Relaxed point defects in ZnO (F-43m)

Each is one defect in a periodic cell, named by the atoms that it adds and removes. Nearby atoms may have rearranged, and its site needn't be the most stable one. Unless it was free, the lattice is the bulk crystal's, which may come from another functional.

As in place of one O atom (AsO26Zn27, charge -1), loosely relaxed in r2SCAN:
54
Lattice="-6.8291 0 6.8291 0 6.8291 6.8291 -6.8291 6.8291 0" pbc="T T T"
Zn -6.833 4.573 2.282
Zn -2.273 4.554 2.289
Zn -9.088 6.82 2.283
Zn -0.132 2.406 2.413
Zn -4.415 6.701 2.417
O -3.412 3.414 3.405
O -5.699 5.636 3.477
O -8.021 7.952 3.477
Zn -2.268 2.306 4.538
Zn -0.031 4.548 4.538
Zn -4.52 4.559 4.539
Zn -6.832 6.822 4.545
Zn -2.28 6.798 4.539
Zn -6.826 2.277 4.581
Zn -9.103 4.554 4.565
Zn -11.382 6.83 4.583
O -5.69 3.491 5.618
O -10.162 7.962 5.617
O -7.961 5.692 5.707
O -3.42 5.698 5.693
O -5.688 7.969 5.69
O -7.959 10.236 5.692
Zn -4.378 2.443 6.668
Zn -0.164 6.672 6.673
Zn -9.082 2.276 6.828
Zn -6.821 4.529 6.83
Zn -11.384 4.582 6.83
Zn -2.275 4.552 6.789
Zn -9.123 6.833 6.83
Zn -4.557 6.837 6.837
Zn -6.818 9.101 6.837
As -12.513 7.973 7.931
O -8.024 3.473 7.96
O -10.182 5.635 7.962
O -5.683 5.688 7.972
O -7.968 7.974 7.972
O -3.407 7.964 7.973
O -10.166 10.32 7.982
O -5.692 10.251 7.972
O -8.04 12.447 7.979
Zn -6.816 6.84 9.096
Zn -9.117 9.116 9.113
Zn -4.558 9.1 9.097
Zn -11.373 11.366 9.112
O -7.963 5.695 10.232
O -10.181 7.984 10.309
O -5.687 7.969 10.251
O -7.961 10.245 10.255
O -12.507 10.301 10.305
O -10.245 12.522 10.256
Zn -11.373 9.115 11.373
O -8.045 7.973 12.446
O -12.52 12.446 12.448
O -10.245 10.246 12.536

As in place of one O atom (AsO26Zn27, charge +1, atomic moments summing to 1.5 μB), loosely relaxed in r2SCAN:
54
Lattice="-6.8291 0 6.8291 0 6.8291 6.8291 -6.8291 6.8291 0" pbc="T T T"
Zn -2.29 0.02 2.292
Zn -4.55 2.277 2.281
Zn -6.81 4.534 2.294
Zn -2.276 4.554 2.319
Zn -0.211 2.501 2.399
Zn -4.339 6.609 2.399
O -3.412 3.411 3.443
O -5.683 5.668 3.444
O -7.981 7.976 3.439
Zn -9.101 4.555 4.55
Zn -4.532 4.577 4.553
Zn -6.814 6.84 4.552
Zn -2.301 6.816 4.556
Zn -9.077 9.119 4.554
Zn -4.559 9.098 4.555
Zn -6.847 11.358 4.555
O -5.703 3.462 5.653
O -7.957 5.703 5.663
O -3.412 5.691 5.722
O -10.201 7.957 5.659
O -5.687 7.968 5.697
O -7.967 10.243 5.722
Zn -4.318 2.52 6.589
Zn -0.229 6.592 6.589
Zn -6.84 4.583 6.823
Zn -9.078 6.814 6.825
Zn -9.102 11.383 6.842
Zn -4.565 6.843 6.853
Zn -6.813 9.09 6.852
O -8.046 3.502 7.93
O -10.16 5.61 7.931
O -5.695 5.689 7.978
As -12.519 7.969 7.97
O -7.968 7.96 7.976
O -3.407 7.977 7.973
O -5.681 10.247 7.974
O -10.214 10.271 7.999
O -7.99 12.495 7.997
Zn -4.565 4.573 9.125
Zn -6.827 6.83 9.113
Zn -9.085 9.088 9.123
O -7.969 10.245 10.241
O -10.235 12.521 10.241
O -7.967 5.694 10.273
O -10.224 7.96 10.269
O -5.687 7.969 10.253
O -12.522 10.268 10.275
Zn -4.544 6.825 11.361
Zn -6.83 9.114 11.361
O -8.005 7.982 12.486
O -10.247 10.238 12.492
O -12.503 12.476 12.48
Zn -9.126 9.127 13.653
Zn -11.364 11.359 13.651

As in place of one O atom (AsO26Zn27, charge +3), loosely relaxed in r2SCAN:
54
Lattice="-6.8291 0 6.8291 0 6.8291 6.8291 -6.8291 6.8291 0" pbc="T T T"
Zn -4.578 4.578 0.051
Zn -6.839 4.552 2.302
Zn -2.549 4.828 2.401
Zn -4.717 6.995 2.41
Zn -6.713 8.984 2.973
O -3.39 3.42 3.361
O -5.761 5.74 3.442
O -8.019 7.819 3.579
Zn -2.271 2.299 4.512
Zn -4.533 4.644 4.45
Zn -9.104 4.549 4.605
Zn -6.859 6.718 4.76
Zn -4.442 9.136 4.76
O -5.674 3.502 5.542
O -10.198 7.94 5.633
O -3.403 5.688 5.681
O -5.691 7.968 5.738
O -7.983 10.255 5.685
O -8.006 5.595 5.871
Zn -4.243 2.578 6.423
Zn -0.303 6.508 6.436
Zn -6.736 4.527 6.841
Zn -2.286 4.551 6.827
Zn -2.252 9.014 6.849
Zn -4.543 6.819 6.859
Zn -9.132 6.855 6.879
Zn -6.845 9.121 6.859
As -12.861 8.309 7.59
O -7.288 2.74 7.847
O -10.271 10.233 7.942
O -7.966 12.533 7.945
O -5.674 5.652 7.992
O -10.419 5.868 8.023
O -3.375 7.947 7.996
O -7.988 7.984 7.99
O -5.708 10.264 7.991
Zn -6.81 6.849 9.071
Zn -9.105 9.119 9.125
Zn -4.57 9.088 9.071
Zn -11.363 11.388 9.141
Zn -9.121 13.626 9.144
O -7.972 5.671 10.193
O -5.681 7.959 10.232
O -8.001 10.275 10.245
O -10.288 8.039 10.271
O -10.218 12.482 10.27
O -12.38 10.29 10.411
Zn -6.857 4.545 11.344
Zn -9.185 6.821 11.285
Zn -4.545 6.82 11.334
Zn -6.833 9.113 11.3
O -8.04 7.952 12.387
O -12.496 12.474 12.465
O -10.147 10.281 12.703

As in place of one O atom (AsO26Zn27, charge +2, atomic moments summing to 2.2 μB), relaxed in r2SCAN:
54
Lattice="-6.8291 0 6.8291 0 6.8291 6.8291 -6.8291 6.8291 0" pbc="T T T"
Zn -2.272 4.556 2.29
Zn -0.245 2.523 2.524
Zn -4.306 6.584 2.524
O -3.41 3.414 3.414
O -5.709 5.667 3.441
O -7.989 7.945 3.44
Zn -2.269 2.291 4.545
Zn -4.531 4.557 4.546
Zn -0.014 4.552 4.545
Zn -2.276 6.819 4.544
Zn -9.103 4.553 4.553
Zn -6.83 6.824 4.59
Zn -4.55 9.11 4.589
O -5.702 3.449 5.662
O -7.971 5.687 5.688
O -3.412 5.698 5.69
O -10.209 7.953 5.661
O -5.69 7.967 5.689
O -7.961 10.241 5.69
Zn -4.305 2.523 6.584
Zn -0.245 6.585 6.584
Zn -6.83 4.589 6.826
Zn -2.273 4.554 6.802
Zn -9.069 6.826 6.828
Zn -4.56 6.843 6.84
Zn -6.814 9.096 6.84
Zn -2.307 9.114 6.828
Zn -4.546 11.35 6.827
O -7.987 3.442 7.949
O -10.217 5.669 7.951
O -5.687 5.691 7.968
As -12.517 7.969 7.962
O -7.967 7.969 7.968
O -3.408 7.969 7.969
O -5.688 10.248 7.97
O -10.208 10.279 7.982
O -7.998 12.487 7.983
Zn -4.549 4.591 9.107
Zn -6.812 6.845 9.093
Zn -2.313 6.825 9.108
Zn -9.066 9.109 9.105
Zn -4.56 9.096 9.094
Zn -6.83 11.344 9.109
O -7.962 5.697 10.242
O -7.971 10.248 10.249
O -10.218 7.99 10.269
O -5.686 7.97 10.251
O -12.498 10.269 10.269
O -10.237 12.514 10.25
Zn -4.547 6.825 11.348
Zn -6.828 9.113 11.348
O -7.996 7.986 12.49
O -10.238 10.249 12.517
O -12.503 12.49 12.492

As in place of one O atom (AsO63Zn64, atomic moments summing to 0.7 μB), relaxed in r2SCAN:
128
Lattice="-9.1054 0 9.1054 0 9.1054 9.1054 -9.1054 9.1054 0" pbc="T T T"
Zn -2.25 0.022 2.254
Zn -4.549 2.284 2.283
Zn -6.825 4.559 2.285
Zn -2.332 4.604 2.319
Zn -4.503 6.776 2.319
Zn -9.086 6.854 2.259
Zn -0.159 2.502 2.445
Zn -6.642 8.924 2.442
O -3.432 3.423 3.444
O -5.678 5.67 3.444
O -7.957 7.893 3.489
O -10.297 10.265 3.467
Zn -11.372 6.839 4.53
Zn -9.095 9.117 4.53
Zn -6.833 2.275 4.57
Zn -2.307 2.302 4.596
Zn -4.551 4.551 4.596
Zn -0.038 4.598 4.613
Zn -6.799 6.792 4.603
Zn -2.282 6.825 4.591
Zn -4.513 9.07 4.607
O -5.691 3.41 5.717
O -8 5.7 5.69
O -3.417 5.687 5.732
O -10.24 7.976 5.674
O -5.685 7.956 5.728
O -12.509 10.22 5.694
O -7.967 10.245 5.687
O -10.255 12.523 5.727
Zn -6.82 4.621 6.784
Zn -9.126 6.846 6.832
Zn -0.023 6.757 6.778
Zn -11.365 9.089 6.835
Zn -6.839 9.116 6.838
Zn -2.346 9.084 6.786
Zn -13.599 11.388 6.796
Zn -9.095 11.374 6.839
Zn -4.564 11.398 6.836
Zn -4.556 6.828 6.87
Zn -11.384 13.653 6.87
O -7.998 3.498 7.88
O -10.259 5.696 7.949
O -14.737 10.231 7.907
O -5.7 5.693 7.992
O -12.52 7.959 7.951
O -7.974 7.968 7.974
O -3.43 7.97 7.99
O -10.239 10.237 7.976
O -5.698 10.25 7.976
O -12.517 12.508 7.993
O -7.963 12.519 7.975
O -10.243 14.784 7.989
Zn -6.654 2.491 8.833
Zn -0.139 8.931 8.831
Zn -11.371 2.29 9.1
Zn -9.14 4.553 9.104
Zn -15.909 6.832 9.1
Zn -11.386 6.83 9.094
Zn -6.848 6.837 9.128
Zn -2.304 6.807 9.102
Zn -13.662 9.078 9.108
Zn -9.105 9.103 9.126
Zn -4.563 9.126 9.126
Zn -11.371 11.363 9.13
Zn -6.831 11.386 9.124
Zn -13.628 13.687 9.107
Zn -9.088 13.654 9.127
O -10.343 3.509 10.248
O -12.521 5.69 10.226
O -7.985 5.68 10.243
O -14.702 7.87 10.25
O -10.25 7.958 10.25
As -17.076 10.241 10.244
O -12.526 10.224 10.243
O -3.41 10.26 10.244
O -14.773 12.542 10.227
O -7.949 14.802 10.244
O -10.264 17.051 10.214
O -5.7 7.975 10.254
O -7.968 10.244 10.261
O -10.235 12.512 10.254
O -5.686 12.526 10.251
O -12.519 14.797 10.259
Zn -6.849 4.537 11.378
Zn -9.11 6.823 11.392
Zn -4.555 6.843 11.39
Zn -11.385 9.098 11.39
Zn -6.833 9.11 11.406
Zn -13.677 11.356 11.376
Zn -9.103 11.38 11.407
Zn -11.375 13.653 11.391
O -10.259 5.707 12.545
O -12.503 7.952 12.545
O -7.973 7.962 12.532
O -10.247 10.234 12.531
O -5.688 10.253 12.531
O -12.53 12.514 12.495
O -7.96 12.524 12.533
O -14.796 14.791 12.496
O -10.235 14.809 12.495
O -12.502 17.086 12.494
O -14.716 10.231 12.604
O -17.071 12.616 12.621
Zn -15.933 11.378 13.641
Zn -11.398 11.39 13.645
Zn -13.667 13.648 13.638
Zn -9.122 13.669 13.645
Zn -15.917 15.927 13.648
Zn -13.642 18.205 13.64
Zn -9.106 9.105 13.675
O -10.249 7.963 14.809
O -7.968 10.242 14.812
O -12.531 10.27 14.797
O -14.794 12.519 14.789
O -10.256 12.527 14.771
O -17.039 14.788 14.794
O -12.518 14.797 14.76
O -14.777 17.07 14.772
Zn -9.136 11.384 15.925
Zn -15.916 13.647 15.939
Zn -11.393 13.662 15.913
Zn -13.651 15.924 15.914
Zn -15.926 18.189 15.923
O -10.336 10.247 16.984
O -17.045 16.959 16.966
O -12.519 12.526 17.062
O -14.779 14.789 17.06
Zn -13.655 13.655 18.201
